Relaxed point defects in AgCdInS3 (Cc)

Each is one defect in a periodic cell, named by the atoms that it adds and removes. Nearby atoms may have rearranged, and its site needn't be the most stable one. Unless it was free, the lattice is the bulk crystal's, which may come from another functional.

S in place of one In atom (Ag8Cd8In7S25, charge +1), relaxed in r2SCAN:
48
Lattice="-0.0143 -7.1719 6.7412 -0.0143 7.1719 6.7412 -12.3912 0 0.0047" pbc="T T T"
S -10.318 -1.148 2.488
S -12.358 2.352 2.535
S -6.226 -1.176 2.568
S -2.091 -1.156 2.569
S -8.298 2.351 2.576
S -4.113 2.386 2.635
In -4.169 -2.252 3.317
In -10.368 1.209 3.333
Cd -8.248 -2.405 3.399
Ag -0.007 -2.378 3.425
Ag -6.137 1.226 3.415
Cd -2.026 1.248 3.477
S -4.164 -2.356 5.768
S -4.122 4.717 5.821
S -10.349 -6.016 5.855
S -5.793 -6.026 5.909
S -2.412 -5.962 5.872
S -10.316 1.152 5.853
S -6.207 1.226 5.938
S -8.318 4.838 5.939
S -12.372 4.864 5.901
S -12.381 -2.394 5.95
S -8.292 -2.347 5.951
S -2.077 1.234 6.028
S -4.165 -5.03 6.513
Ag -0.163 -4.811 6.749
In -10.385 -1.215 6.689
Cd -2.091 -1.226 6.727
In -4.176 2.356 6.651
In -10.37 5.968 6.724
Cd -8.38 -4.69 6.818
Ag -6.115 -1.146 6.774
Cd -8.244 2.422 6.798
Ag -12.353 2.48 6.808
Ag -6.152 5.877 6.838
Cd -2.07 5.88 6.811
S -10.331 -1.142 9.207
S -4.165 2.54 9.178
S -6.178 -1.221 9.319
S -2.14 -1.228 9.297
S -8.291 2.338 9.369
S -12.379 2.386 9.358
Cd -2.118 1.205 9.925
In -4.174 -2.429 10.026
Ag -12.4 -2.425 10.105
Cd -8.254 -2.39 10.12
In -10.378 1.202 10.064
Ag -6.117 1.158 10.104

Ag in place of one S atom (Ag9Cd8In8S23, charge +1), relaxed in r2SCAN:
48
Lattice="-0.0143 -7.1719 6.7412 -0.0143 7.1719 6.7412 -12.3912 0 0.0047" pbc="T T T"
S -4.031 2.395 2.497
S -6.151 -1.196 2.561
S -10.423 -1.108 2.55
S -8.465 2.308 2.615
S -2.02 -1.222 2.686
In -10.738 1.35 3.225
In -4.155 -2.343 3.323
Cd -1.826 1.264 3.333
Cd -8.259 -2.324 3.355
Ag -6.236 1.23 3.366
Ag -12.343 -2.518 3.7
S -10.224 -6.126 5.844
S -4.136 -2.475 5.841
S -10.38 1.121 5.785
S -2.21 -6.084 5.938
S -6.193 -5.948 5.942
Ag -0.018 -4.936 5.949
S -8.318 -2.386 5.917
S -6.168 1.186 5.91
S -2.077 1.257 5.897
S -4.114 4.712 5.872
S -12.367 4.72 6.002
S -8.317 4.778 5.986
S -12.392 -2.466 6.311
In -4.198 -4.817 6.716
In -10.312 -1.192 6.68
Cd -2.138 -1.131 6.698
Cd -8.26 2.342 6.713
In -4.18 2.348 6.675
Cd -8.219 -4.76 6.835
Ag -6.203 -1.196 6.806
In -10.367 5.878 6.791
Ag -6.184 5.992 6.771
Ag -12.339 2.315 6.919
Cd -2.03 5.878 6.881
Ag -0.092 -4.162 8.64
S -10.255 -1.165 9.209
S -4.118 2.458 9.196
S -2.146 -1.293 9.267
S -6.175 -1.249 9.34
S -8.309 2.409 9.278
S -12.366 2.309 9.438
In -4.193 -2.417 10.106
Cd -2.117 1.123 10.1
In -10.278 1.188 10.06
Ag -6.203 1.191 10.139
Cd -8.208 -2.476 10.18
Ag -12.363 -1.903 10.353

Ag in place of one S atom (Ag9Cd8In8S23, charge +3), loosely relaxed in r2SCAN:
48
Lattice="-0.0143 -7.1719 6.7412 -0.0143 7.1719 6.7412 -12.3912 0 0.0047" pbc="T T T"
S -2.094 -1.345 2.527
S -10.275 -1.19 2.492
S -6.169 -1.215 2.56
In -4.2 -2.477 3.248
Cd -2.897 0.826 3.339
Ag -6.469 1.223 3.254
Cd -8.176 -2.516 3.371
Ag -12.337 -2.362 3.504
In -9.452 0.833 3.564
Ag -1.081 3.011 5.315
S -4.124 -2.478 5.747
S -2.174 -5.99 5.837
S -10.289 1.072 5.848
S -2.368 1.078 5.76
S -6.29 1.184 5.791
S -4.065 4.663 5.771
S -6.175 -6.076 5.882
S -10.289 -6 5.906
S -8.263 -2.331 5.904
S -12.308 -2.337 6.004
S -8.2 4.735 5.983
S -12.264 4.99 6.02
Ag -0.068 -4.765 6.135
In -4.226 -4.818 6.55
Cd -8.141 -4.749 6.582
In -4.348 2.34 6.634
Cd -2.047 -1.322 6.699
Ag -6.116 -1.174 6.682
In -10.1 6.038 6.729
In -10.285 -1.287 6.798
Ag -6.057 5.916 6.798
Cd -2.119 6.026 6.761
Cd -8.227 2.342 6.861
Ag -11.51 2.817 7.212
S -4.365 -4.676 9.065
S -8.441 -4.574 9.124
S -4.162 2.378 9.114
S -2.173 -1.281 9.217
S -6.173 -1.2 9.187
S -10.301 -1.181 9.29
S -8.282 2.273 9.362
S -12.34 2.371 9.457
In -4.241 -2.359 10.027
Cd -2.099 1.137 9.999
Ag -6.13 1.113 10.136
In -10.329 1.165 10.132
Cd -8.15 -2.279 10.218
Ag -0.087 -1.867 10.323

Ag in place of one S atom (Ag9Cd8In8S23, charge -1), loosely relaxed in r2SCAN:
48
Lattice="-0.0143 -7.1719 6.7412 -0.0143 7.1719 6.7412 -12.3912 0 0.0047" pbc="T T T"
S -6.165 -1.242 2.533
S -10.297 -1.108 2.478
S -8.295 2.39 2.569
S -12.346 2.451 2.58
S -2.102 -1.035 2.67
Ag -4.48 2.08 2.689
In -10.369 1.253 3.312
Cd -8.231 -2.39 3.434
Ag -12.397 -2.34 3.427
In -4.11 -2.328 3.36
Cd -1.994 1.389 3.582
Ag -6.686 0.821 3.768
S -2.121 -5.939 5.817
S -4.125 -2.591 5.811
S -10.309 1.154 5.829
S -10.36 -6 5.883
S -8.34 4.819 5.927
S -12.374 -2.331 5.97
S -8.314 -2.327 5.982
S -12.383 4.823 5.976
S -6.145 1.223 6.128
S -2.101 1.189 6.101
S -4.135 4.911 6.137
Cd -8.201 -4.789 6.73
In -10.377 -1.194 6.723
In -4.114 2.503 6.69
In -10.377 5.977 6.691
Ag -6.306 6.203 6.738
In -4.326 -5.088 6.8
Ag -0.096 -4.759 6.772
Ag -6.072 -1.298 6.843
Cd -2.16 -1.295 6.785
Ag -12.348 2.427 6.818
Cd -8.26 2.441 6.777
Cd -1.982 6.123 6.847
S -10.242 -1.095 9.24
S -4.084 2.506 9.2
S -2.119 -1.252 9.32
S -12.356 2.422 9.343
S -8.334 2.396 9.315
S -5.936 -1.4 9.366
Ag -6.131 1.075 9.825
Cd -8.107 -2.327 10.116
Cd -2.043 1.154 10.054
In -10.372 1.258 10.108
Ag -12.342 -2.288 10.174
In -3.949 -2.671 10.345
S -6.36 1.227 12.323

Ag in place of one S atom (Ag9Cd8In8S23, charge -3), relaxed in r2SCAN:
48
Lattice="-0.0143 -7.1719 6.7412 -0.0143 7.1719 6.7412 -12.3912 0 0.0047" pbc="T T T"
S -6.134 -1.317 2.486
S -10.274 -1.084 2.497
S -1.957 -1.368 2.563
S -0.021 2.329 2.632
S -8.269 2.386 2.59
Ag -4.304 2.31 2.82
In -4.068 -2.503 3.237
In -10.36 1.287 3.345
Cd -8.212 -2.356 3.446
Ag -12.255 -2.421 3.545
Cd -2.095 0.995 3.494
Ag -6.569 0.758 3.712
In -3.957 2.409 5.495
S -4.097 -2.573 5.737
S -6.185 -5.901 5.778
S -2.087 -5.948 5.759
S -10.278 -6.019 5.896
S -10.239 1.146 5.864
S -12.356 4.839 5.948
S -8.35 4.793 5.91
S -4.126 4.914 5.922
S -8.321 -2.331 5.988
S -12.357 -2.427 6.057
S -1.842 1.093 6.126
S -6.118 1.224 6.081
In -10.389 -1.2 6.737
In -10.364 5.964 6.713
Ag -6.243 6.094 6.663
Ag -0.072 -4.888 6.841
Cd -8.146 -4.771 6.756
Ag -5.961 -1.257 6.779
Cd -2.152 -1.291 6.836
Cd -8.151 2.42 6.816
Cd -2.062 6.075 6.761
Ag -12.271 2.494 6.874
In -4.135 -4.966 6.961
S -4.007 2.522 8.843
S -6.525 -0.769 9.195
S -2.347 -1.253 9.349
S -10.45 -1.152 9.26
S -8.374 2.434 9.348
S -12.337 2.37 9.391
In -4.671 -2.298 9.988
Cd -2.173 1.2 9.955
Ag -0.229 -2.395 10.134
Cd -8.245 -2.313 10.073
In -10.364 1.208 10.113
Ag -5.911 1.549 10.06

Ag in place of one S atom (Ag9Cd8In8S23, charge +2, atomic moments summing to 0.7 μB), loosely relaxed in r2SCAN:
48
Lattice="-0.0143 -7.1719 6.7412 -0.0143 7.1719 6.7412 -12.3912 0 0.0047" pbc="T T T"
S -10.34 -1.21 2.409
S -8.47 2.547 2.397
S -2.103 -1.354 2.535
S -6.165 -1.225 2.567
In -4.212 -2.485 3.246
Ag -6.314 1.295 3.193
Cd -8.262 -2.509 3.3
Cd -2.904 0.807 3.369
Ag -12.313 -2.293 3.54
In -9.064 0.577 3.76
Ag -1.032 2.956 5.233
S -4.145 -2.46 5.752
S -2.377 1.086 5.783
S -6.285 1.219 5.776
S -4.083 4.689 5.79
S -10.239 -6.034 5.869
S -6.187 -6.033 5.889
S -2.156 -5.976 5.878
S -8.324 -2.321 5.86
S -10.429 1.155 5.88
S -8.191 4.735 5.937
S -12.308 -2.351 6.042
S -12.297 4.966 5.966
Ag -12.386 -4.795 6.139
In -4.222 -4.807 6.543
Cd -8.158 -4.703 6.658
Cd -2.05 -1.328 6.688
Ag -6.19 -1.16 6.65
In -4.359 2.358 6.66
In -10.117 5.998 6.705
In -10.308 -1.182 6.777
Cd -8.308 2.333 6.794
Ag -6.101 5.957 6.807
Cd -2.103 6.019 6.763
Ag -11.647 2.828 7.317
S -4.263 -4.628 9.054
S -4.149 2.364 9.141
S -2.184 -1.267 9.212
S -6.186 -1.191 9.171
S -10.291 -1.184 9.273
S -8.268 2.271 9.311
S -12.349 2.383 9.589
In -4.255 -2.319 10.046
Cd -2.088 1.123 10.042
Ag -6.148 1.114 10.144
In -10.3 1.155 10.11
Cd -8.15 -2.373 10.158
Ag -0.075 -1.898 10.263

Ag in place of one S atom (Ag9Cd8In8S23, charge -2, atomic moments summing to 0.6 μB), loosely relaxed in r2SCAN:
48
Lattice="-0.0143 -7.1719 6.7412 -0.0143 7.1719 6.7412 -12.3912 0 0.0047" pbc="T T T"
S -6.155 -1.295 2.501
S -10.286 -1.101 2.489
S -2.034 -1.307 2.551
S -12.376 2.358 2.592
S -8.254 2.38 2.582
Ag -4.28 2.25 2.853
In -4.114 -2.504 3.237
In -10.341 1.268 3.327
Cd -8.222 -2.395 3.427
Ag -12.319 -2.406 3.483
Cd -1.937 1.013 3.538
Ag -6.582 0.771 3.743
In -4.071 2.412 5.58
S -6.195 -5.883 5.75
S -4.104 -2.56 5.735
S -2.128 -5.924 5.784
S -10.288 1.152 5.843
S -10.306 -6.014 5.888
S -12.368 4.835 5.944
S -8.35 4.81 5.921
S -12.368 -2.394 6.008
S -8.328 -2.34 5.974
S -4.155 4.938 5.965
S -1.929 1.139 6.102
S -6.184 1.187 6.137
Cd -8.168 -4.782 6.741
In -10.388 -1.199 6.717
In -10.377 5.971 6.706
Ag -6.278 6.148 6.698
Cd -2.041 6.093 6.744
Ag -0.078 -4.846 6.787
Ag -6.017 -1.301 6.781
Cd -2.153 -1.281 6.78
Cd -8.222 2.438 6.808
Ag -12.298 2.48 6.863
In -4.185 -4.928 6.951
S -4.042 2.524 8.833
S -10.379 -1.138 9.241
S -2.231 -1.213 9.318
S -6.301 -0.997 9.277
S -8.351 2.382 9.346
S -12.366 2.372 9.375
Cd -2.207 1.253 9.99
Ag -5.933 1.441 10.008
Ag -0.135 -2.378 10.138
Cd -8.226 -2.329 10.096
In -4.365 -2.304 10.121
In -10.383 1.221 10.108

Ag in place of one In atom (Ag9Cd8In7S24, charge -2), relaxed in r2SCAN:
48
Lattice="-0.0143 -7.1719 6.7412 -0.0143 7.1719 6.7412 -12.3912 0 0.0047" pbc="T T T"
S -6.18 -1.232 2.545
S -2.101 -1.202 2.542
S -10.305 -1.141 2.461
S -4.138 2.437 2.539
S -12.374 2.359 2.581
S -8.326 2.364 2.565
In -10.37 1.223 3.309
Ag -12.394 -2.408 3.408
Cd -8.213 -2.391 3.413
In -4.152 -2.335 3.367
Ag -6.164 1.18 3.422
Cd -2.114 1.218 3.385
S -10.335 -6.031 5.846
S -4.127 -2.415 5.799
S -10.307 1.122 5.83
S -6.198 -5.975 5.889
S -2.098 -5.949 5.918
S -4.117 4.747 5.867
S -12.366 4.787 5.941
S -8.341 4.793 5.924
S -12.379 -2.359 5.951
S -8.335 -2.377 5.96
S -6.18 1.24 5.97
S -2.108 1.233 5.952
Cd -8.162 -4.843 6.726
Ag -4.19 -4.782 6.741
In -10.378 -1.231 6.696
Ag -6.141 -1.205 6.747
Cd -2.13 -1.215 6.709
In -4.157 2.399 6.699
In -10.378 5.959 6.674
Ag -6.199 6.053 6.748
Cd -2.033 6.071 6.72
Ag -0.055 -4.788 6.767
Ag -12.37 2.391 6.778
Cd -8.245 2.401 6.763
S -10.321 -1.135 9.217
S -4.12 2.474 9.198
S -6.158 -1.234 9.293
S -2.155 -1.219 9.274
S -12.388 2.353 9.304
S -8.353 2.372 9.305
Cd -8.214 -2.391 10.111
In -4.171 -2.441 10.081
Ag -0.04 -2.394 10.134
In -10.393 1.223 10.081
Ag -6.197 1.173 10.158
Cd -2.075 1.167 10.194

Ag in place of one In atom (Ag9Cd8In7S24, charge -1, atomic moments summing to 0.8 μB), relaxed in r2SCAN:
48
Lattice="-0.0143 -7.1719 6.7412 -0.0143 7.1719 6.7412 -12.3912 0 0.0047" pbc="T T T"
S -6.179 -1.222 2.524
S -10.311 -1.137 2.463
S -4.125 2.44 2.549
S -2.112 -1.219 2.566
S -12.377 2.357 2.573
S -8.316 2.365 2.558
In -10.367 1.226 3.311
Ag -12.386 -2.408 3.411
Cd -8.222 -2.377 3.402
In -4.17 -2.352 3.351
Ag -6.156 1.171 3.408
Cd -2.094 1.203 3.398
S -10.311 -6.017 5.847
S -4.209 -2.449 5.805
S -10.306 1.13 5.832
S -2.113 -5.991 5.916
S -6.133 -5.932 5.898
S -6.187 1.265 5.95
S -4.113 4.749 5.871
S -12.346 4.773 5.938
S -8.315 4.829 5.922
S -12.401 -2.375 5.951
S -8.336 -2.354 5.954
S -2.123 1.195 5.96
Cd -8.169 -4.796 6.728
Cd -2.159 -1.255 6.718
In -10.4 -1.227 6.694
Ag -6.161 -1.148 6.747
In -4.155 2.39 6.693
In -10.373 5.966 6.682
Cd -2.009 6.021 6.745
Ag -6.203 6.066 6.721
Ag -4.137 -4.785 6.76
Ag -0.062 -4.811 6.764
Ag -12.383 2.376 6.777
Cd -8.249 2.419 6.77
S -10.331 -1.132 9.215
S -4.125 2.458 9.197
S -6.168 -1.214 9.301
S -2.159 -1.233 9.278
S -12.39 2.356 9.307
S -8.334 2.376 9.317
Cd -8.232 -2.389 10.098
In -4.181 -2.424 10.086
Ag -0.039 -2.396 10.131
In -10.387 1.229 10.068
Ag -6.167 1.173 10.171
Cd -2.065 1.159 10.171

Cd in place of one S atom (Ag8Cd9In8S23, charge +2), relaxed in r2SCAN:
48
Lattice="-0.0143 -7.1719 6.7412 -0.0143 7.1719 6.7412 -12.3912 0 0.0047" pbc="T T T"
S -4.133 2.484 2.446
S -10.426 -1.078 2.548
S -6.139 -1.242 2.567
S -8.252 2.313 2.6
S -2.07 -1.343 2.683
In -10.493 1.379 3.196
In -4.207 -2.473 3.343
Cd -8.271 -2.324 3.346
Ag -6.125 1.137 3.423
Ag -12.319 -2.55 3.607
Cd -2.645 0.88 3.596
Ag -12.395 -4.819 5.689
S -10.224 -6.082 5.845
S -10.387 1.193 5.753
S -6.186 -5.981 5.917
S -4.152 -2.477 5.855
S -8.308 -2.376 5.899
S -6.182 1.179 5.942
S -4.128 4.701 5.924
S -2.162 -6.039 5.983
S -2.121 1.238 5.994
S -12.378 4.763 6.019
S -8.326 4.814 5.975
S -12.369 -2.376 6.28
In -10.252 -1.11 6.635
In -4.208 -4.829 6.668
Cd -8.255 2.39 6.696
Cd -8.169 -4.75 6.812
Ag -6.211 -1.204 6.818
Cd -2.19 -1.162 6.797
In -4.229 2.352 6.758
In -10.367 5.917 6.781
Ag -6.2 5.996 6.79
Ag -12.346 2.377 6.891
Cd -2.055 5.913 6.865
Cd -12.04 -3.969 8.425
S -10.225 -1.179 9.175
S -2.123 -1.337 9.333
S -6.161 -1.219 9.335
S -8.326 2.425 9.253
S -4.14 2.36 9.257
S -12.367 2.262 9.423
Cd -2.114 1.078 10.141
In -10.251 1.173 10.058
Ag -6.278 1.187 10.138
Cd -8.159 -2.467 10.182
In -4.215 -2.376 10.174
Ag -12.313 -1.884 10.373

Cd in place of one S atom (Ag8Cd9In8S23, charge -2), loosely relaxed in r2SCAN:
48
Lattice="-0.0143 -7.1719 6.7412 -0.0143 7.1719 6.7412 -12.3912 0 0.0047" pbc="T T T"
S -6.158 -1.302 2.438
S -1.862 -1.441 2.519
S -10.262 -1.09 2.46
S -0.049 2.3 2.642
S -8.264 2.393 2.552
Cd -4.253 2.138 2.844
In -4.045 -2.334 3.211
In -10.36 1.284 3.288
Cd -8.221 -2.374 3.418
Ag -12.165 -2.468 3.558
Cd -2.055 0.899 3.571
Ag -6.606 0.774 3.659
S -6.259 -5.905 5.685
S -4.11 -2.486 5.684
S -2.149 -5.899 5.786
S -10.248 1.14 5.811
S -10.331 -6.006 5.873
S -12.339 4.842 5.894
S -8.327 4.816 5.875
S -12.374 -2.396 6.047
S -8.316 -2.326 5.955
S -6.102 1.288 6.008
S -4.088 4.906 5.975
S -1.914 1.154 6.168
In -3.981 2.486 6.475
Ag -6.236 6.134 6.628
Cd -8.192 -4.778 6.715
In -10.382 -1.198 6.708
Ag -6.03 -1.221 6.718
Cd -8.198 2.438 6.746
In -10.353 5.968 6.678
Cd -1.983 6.128 6.739
Cd -2.16 -1.283 6.843
Ag -12.23 2.501 6.821
In -4.274 -4.868 6.859
Ag -0.107 -4.859 6.852
S -4.048 2.51 9.034
S -10.41 -1.162 9.229
S -6.374 -0.909 9.196
S -12.335 2.357 9.339
S -8.424 2.44 9.272
S -2.321 -1.271 9.354
Ag -6.122 1.479 9.946
Cd -8.224 -2.307 10.048
Cd -2.073 1.149 10.008
In -4.553 -2.405 10.072
Ag -0.167 -2.403 10.077
In -10.377 1.187 10.097

Cd in place of one S atom (Ag8Cd9In8S23, charge +1, atomic moments summing to 0.6 μB), relaxed in r2SCAN:
48
Lattice="-0.0143 -7.1719 6.7412 -0.0143 7.1719 6.7412 -12.3912 0 0.0047" pbc="T T T"
S -10.364 -1.127 2.533
S -4.267 2.455 2.462
S -6.154 -1.246 2.562
S -8.264 2.343 2.584
S -2.046 -1.23 2.662
In -10.486 1.361 3.233
In -4.155 -2.374 3.32
Cd -8.258 -2.367 3.368
Cd -2.227 1.208 3.366
Ag -6.238 1.119 3.456
Ag -12.313 -2.492 3.604
S -4.132 -2.468 5.834
S -10.321 1.129 5.822
S -10.235 -6.113 5.858
S -6.169 -5.977 5.91
Ag -12.367 -4.815 5.947
S -8.304 -2.393 5.921
S -2.086 1.268 5.907
S -4.11 4.721 5.869
S -2.168 -6.037 5.953
S -6.153 1.177 5.968
S -12.363 4.732 5.996
S -8.302 4.778 5.98
S -12.379 -2.366 6.189
In -4.203 -4.809 6.689
In -10.283 -1.183 6.698
Cd -2.14 -1.125 6.704
Cd -8.238 2.355 6.744
In -4.174 2.365 6.695
Cd -8.179 -4.773 6.803
Ag -6.194 -1.221 6.812
In -10.349 5.878 6.782
Ag -6.181 5.99 6.784
Ag -12.316 2.326 6.893
Cd -2.027 5.908 6.854
Cd -0.319 -4.332 8.746
S -10.269 -1.2 9.227
S -4.098 2.445 9.207
S -2.166 -1.277 9.265
S -6.182 -1.195 9.333
S -8.308 2.38 9.298
S -12.357 2.3 9.424
In -4.225 -2.381 10.107
Cd -2.101 1.126 10.116
In -10.282 1.164 10.068
Ag -6.181 1.219 10.13
Cd -8.177 -2.456 10.181
Ag -12.396 -1.931 10.332

Cd in place of one S atom (Ag8Cd9In8S23, charge -1, atomic moments summing to 0.5 μB), relaxed in r2SCAN:
48
Lattice="-0.0143 -7.1719 6.7412 -0.0143 7.1719 6.7412 -12.3912 0 0.0047" pbc="T T T"
S -10.289 -1.099 2.449
S -6.159 -1.273 2.482
S -8.263 2.398 2.539
S -1.974 -1.322 2.567
S -12.382 2.368 2.59
Cd -4.268 2.165 2.72
In -4.095 -2.358 3.283
In -10.342 1.266 3.278
Cd -8.242 -2.373 3.411
Ag -12.258 -2.446 3.488
Cd -1.909 1.015 3.563
Ag -6.591 0.825 3.661
S -6.294 -5.928 5.638
S -4.13 -2.549 5.749
S -2.11 -5.929 5.773
S -10.274 1.144 5.796
S -10.335 -6.005 5.853
S -12.35 4.821 5.915
S -8.331 4.812 5.884
S -12.391 -2.357 5.997
S -8.315 -2.317 5.951
S -6.107 1.268 6.027
S -2.029 1.178 6.105
S -4.118 4.93 6.069
In -4.057 2.513 6.592
Cd -8.199 -4.767 6.701
In -10.387 -1.197 6.694
Cd -8.226 2.432 6.735
In -10.359 5.971 6.667
Ag -6.292 6.164 6.682
In -4.268 -5.001 6.754
Ag -0.076 -4.804 6.788
Cd -2.169 -1.286 6.807
Ag -6.051 -1.23 6.753
Ag -12.286 2.448 6.783
Cd -1.956 6.115 6.764
S -4.063 2.493 9.115
S -10.368 -1.139 9.212
S -2.261 -1.268 9.331
S -6.224 -1.082 9.262
S -12.342 2.376 9.301
S -8.401 2.434 9.264
Ag -6.16 1.344 9.887
Cd -2.04 1.146 10.002
Ag -0.111 -2.359 10.112
Cd -8.216 -2.31 10.066
In -10.378 1.21 10.08
In -4.355 -2.424 10.24

Cd in place of one Ag atom (Ag7Cd9In8S24, charge +1), relaxed in r2SCAN:
48
Lattice="-0.0143 -7.1719 6.7412 -0.0143 7.1719 6.7412 -12.3912 0 0.0047" pbc="T T T"
S -10.318 -1.152 2.479
S -4.119 2.458 2.468
S -6.172 -1.215 2.566
S -2.116 -1.225 2.573
S -12.365 2.343 2.557
S -8.309 2.375 2.567
In -4.178 -2.373 3.311
In -10.321 1.194 3.323
Ag -12.379 -2.404 3.392
Cd -8.222 -2.405 3.381
Ag -6.178 1.181 3.403
Cd -2.087 1.173 3.393
S -4.121 -2.445 5.83
S -10.338 1.137 5.833
S -4.124 4.726 5.842
S -10.332 -6.03 5.852
S -6.164 -5.964 5.922
S -2.126 -5.956 5.94
S -8.315 -2.377 5.933
S -6.182 1.22 5.93
S -2.117 1.23 5.933
S -12.376 4.799 5.918
S -8.322 4.815 5.946
S -12.376 -2.354 5.951
In -4.204 -4.775 6.706
In -10.325 -1.204 6.707
In -4.184 2.369 6.687
In -10.377 5.916 6.711
Cd -8.203 -4.775 6.768
Cd -0.016 -4.748 6.76
Ag -6.185 -1.177 6.77
Cd -2.092 -1.163 6.773
Ag -12.389 2.41 6.799
Cd -8.239 2.398 6.755
Cd -2.048 5.936 6.774
Ag -6.182 5.985 6.783
S -10.33 -1.142 9.214
S -4.135 2.446 9.204
S -6.189 -1.22 9.298
S -2.135 -1.232 9.313
S -12.393 2.369 9.333
S -8.329 2.358 9.308
In -10.379 1.221 10.034
Ag -12.396 -2.402 10.129
Cd -8.242 -2.386 10.141
In -4.198 -2.361 10.072
Ag -6.192 1.177 10.131
Cd -2.073 1.182 10.093

Cd in place of one In atom (Ag8Cd9In7S24, charge -1), relaxed in r2SCAN:
48
Lattice="-0.0143 -7.1719 6.7412 -0.0143 7.1719 6.7412 -12.3912 0 0.0047" pbc="T T T"
S -10.309 -1.139 2.464
S -4.124 2.444 2.537
S -6.178 -1.227 2.557
S -2.11 -1.209 2.554
S -12.37 2.362 2.579
S -8.325 2.366 2.568
In -4.16 -2.348 3.343
In -10.368 1.218 3.317
Ag -12.385 -2.408 3.402
Cd -8.227 -2.393 3.403
Ag -6.181 1.181 3.413
Cd -2.075 1.205 3.392
S -10.331 -6.033 5.842
S -4.126 -2.397 5.809
S -10.311 1.129 5.834
S -6.229 -5.983 5.9
S -2.077 -5.966 5.916
S -12.377 -2.356 5.941
S -2.116 1.231 5.949
S -4.118 4.735 5.853
S -12.368 4.793 5.94
S -8.336 4.798 5.93
S -8.333 -2.37 5.951
S -6.181 1.235 5.954
Cd -8.213 -4.807 6.744
Cd -4.188 -4.809 6.697
In -10.377 -1.222 6.696
Cd -2.088 -1.198 6.733
In -4.167 2.385 6.696
In -10.376 5.957 6.683
Cd -2.036 6.023 6.738
Ag -0.017 -4.767 6.776
Ag -6.173 -1.188 6.761
Ag -12.373 2.395 6.777
Cd -8.246 2.401 6.762
Ag -6.193 6.01 6.764
S -10.325 -1.135 9.213
S -4.127 2.465 9.204
S -6.173 -1.231 9.3
S -2.143 -1.219 9.29
S -12.386 2.358 9.305
S -8.346 2.372 9.307
Ag -12.409 -2.397 10.143
Cd -8.235 -2.393 10.121
In -4.176 -2.401 10.073
In -10.387 1.221 10.073
Ag -6.201 1.176 10.14
Cd -2.066 1.179 10.156

In in place of one S atom (Ag8Cd8In9S23, charge +1), relaxed in r2SCAN:
48
Lattice="-0.0143 -7.1719 6.7412 -0.0143 7.1719 6.7412 -12.3912 0 0.0047" pbc="T T T"
S -10.316 -1.083 2.508
S -4.368 2.474 2.471
S -6.119 -1.256 2.56
S -8.326 2.322 2.601
S -2.042 -1.267 2.655
In -10.692 1.484 3.169
In -4.157 -2.426 3.329
Cd -8.26 -2.339 3.352
Cd -2.592 1.021 3.478
Ag -6.353 1.076 3.491
Ag -12.204 -2.434 3.564
S -10.168 -6.143 5.839
S -4.095 -2.473 5.846
S -10.3 1.125 5.811
S -6.139 -5.972 5.91
Ag -12.25 -4.813 5.928
S -8.288 -2.408 5.906
S -2.064 1.284 5.913
S -4.085 4.715 5.891
S -2.102 -6.024 6.002
S -6.125 1.145 5.99
S -12.33 4.713 5.975
S -8.263 4.762 5.966
S -12.35 -2.348 6.137
In -4.176 -4.817 6.695
In -10.247 -1.162 6.685
Cd -2.103 -1.122 6.711
Cd -8.233 2.332 6.717
In -4.169 2.356 6.719
Cd -8.142 -4.767 6.847
Ag -6.182 -1.273 6.832
In -10.307 5.851 6.789
Cd -1.985 5.887 6.837
Ag -6.169 6.002 6.773
Ag -12.244 2.319 6.933
In -0.719 -4.209 8.61
S -10.251 -1.199 9.215
S -4.07 2.409 9.227
S -6.181 -1.178 9.347
S -2.174 -1.235 9.284
S -8.287 2.403 9.276
S -12.319 2.316 9.445
In -4.231 -2.357 10.133
In -10.233 1.162 10.058
Ag -6.201 1.246 10.131
Cd -8.167 -2.49 10.163
Cd -2.043 1.155 10.162
Ag -12.377 -1.906 10.319

In in place of one S atom (Ag8Cd8In9S23, charge +3), relaxed in r2SCAN:
48
Lattice="-0.0143 -7.1719 6.7412 -0.0143 7.1719 6.7412 -12.3912 0 0.0047" pbc="T T T"
S -4.101 2.505 2.406
S -10.43 -1.208 2.545
S -8.28 2.459 2.497
S -2.075 -1.344 2.65
S -6.176 -1.199 2.598
In -4.222 -2.454 3.305
Cd -8.222 -2.443 3.346
Ag -6.145 1.235 3.343
In -9.778 0.919 3.502
Cd -2.642 0.875 3.556
Ag -0.031 -2.627 3.662
Ag -0.037 -4.787 5.824
S -4.171 -2.475 5.816
S -10.277 -6.06 5.857
S -6.183 -6.019 5.921
S -2.173 -6.027 5.937
S -8.307 -2.351 5.898
S -10.325 1.165 5.867
S -6.181 1.207 5.871
S -2.129 1.271 5.946
S -4.132 4.726 5.896
S -12.38 4.787 6.022
S -8.308 4.806 6.027
S -0.018 -2.309 6.22
In -4.222 -4.818 6.63
Cd -8.182 -4.756 6.665
In -10.268 -1.188 6.73
Cd -2.24 -1.117 6.74
In -4.232 2.378 6.716
In -10.356 5.931 6.742
Ag -6.195 -1.16 6.754
Ag -12.396 2.404 6.824
Cd -8.178 2.398 6.797
Cd -2.073 5.935 6.847
Ag -6.169 5.977 6.834
In -0.156 -3.951 8.578
S -10.247 -1.183 9.24
S -4.147 2.38 9.213
S -2.146 -1.303 9.283
S -6.161 -1.244 9.268
S -12.361 2.278 9.344
S -8.273 2.33 9.322
Cd -2.103 1.127 10.098
In -10.29 1.191 10.065
In -4.219 -2.363 10.156
Ag -6.182 1.111 10.156
Cd -8.149 -2.349 10.267
Ag -12.36 -1.799 10.402
